Relaxed point defects in Zr3Ni2Ge3 (Cmcm)

Each is one defect in a periodic cell, named by the atoms that it adds and removes. Nearby atoms may have rearranged, and its site needn't be the most stable one. Unless it was free, the lattice is the bulk crystal's, which may come from another functional.

One interstitial O atom (Ge30Ni20OZr30), relaxed in r2SCAN with the lattice free:
81
Lattice="0 10.0603 0 -9.8156 -5.0301 0 0 0 13.303" pbc="T T T"
Ge -7.861 1.196 0.534
Ge -3.921 1.166 0.541
Ge -1.986 6.196 0.541
Ge -0.011 1.172 0.552
Ge -5.896 6.202 0.552
Ni -7.861 -2.735 1.113
Ni -5.886 2.166 1.228
Ni -0.02 7.196 1.228
Ni -1.97 2.195 1.261
Ni -3.936 7.226 1.261
Zr -5.891 -0.757 1.533
Zr -1.956 -0.759 1.538
Zr -3.951 4.271 1.538
Zr -0.016 4.274 1.533
Zr -7.861 4.275 1.59
Zr -9.802 -3.669 3.324
Ge -3.933 -1.555 3.324
Ge -7.861 -1.48 3.324
Zr -3.867 1.336 3.324
Zr -7.861 1.373 3.324
Ge -5.82 3.311 3.324
Ge -1.974 3.475 3.324
O -7.861 5.53 3.324
Zr -5.921 6.391 3.324
Zr -2.04 6.366 3.324
Ge -0.087 8.342 3.324
Zr -5.891 -0.757 5.116
Zr -1.956 -0.759 5.11
Zr -7.861 4.275 5.059
Zr -3.951 4.271 5.11
Zr -0.016 4.274 5.116
Ni -5.886 2.166 5.421
Ni -1.97 2.195 5.388
Ni -3.936 7.226 5.388
Ni -0.02 7.196 5.421
Ni -7.861 -2.735 5.536
Ge -7.861 1.196 6.115
Ge -3.921 1.166 6.107
Ge -0.011 1.172 6.096
Ge -5.896 6.202 6.096
Ge -1.986 6.196 6.107
Ge -3.931 -1.195 7.201
Ge -7.861 -1.12 7.247
Ge -5.904 3.834 7.192
Ge -1.976 3.835 7.201
Ge -0.003 8.864 7.192
Ni -9.813 -2.208 7.882
Ni -5.909 -2.208 7.882
Ni -7.861 2.836 7.926
Ni -3.937 2.819 7.899
Ni -1.97 7.849 7.899
Zr -1.963 0.733 8.196
Zr -5.887 0.751 8.204
Zr -7.861 5.766 8.189
Zr -3.944 5.764 8.196
Zr -0.02 5.781 8.204
Zr -7.861 -1.372 9.976
Zr -3.94 -1.378 9.976
Ge -7.861 1.57 9.976
Ge -3.923 1.562 9.976
Ge 0 1.563 9.976
Zr -5.892 3.658 9.976
Zr -1.967 3.652 9.976
Ge -5.907 6.593 9.976
Ge -1.983 6.592 9.976
Zr -0.015 8.688 9.976
Zr -5.887 0.751 11.747
Zr -0.02 5.781 11.747
Zr -1.963 0.733 11.755
Zr -7.861 5.766 11.763
Zr -3.944 5.764 11.755
Ni -7.861 2.836 12.026
Ni -9.813 -2.208 12.069
Ni -5.909 -2.208 12.069
Ni -3.937 2.819 12.053
Ni -1.97 7.849 12.053
Ge -7.861 -1.12 12.705
Ge -3.931 -1.195 12.751
Ge -5.904 3.834 12.76
Ge -1.976 3.835 12.751
Ge -0.003 8.864 12.76
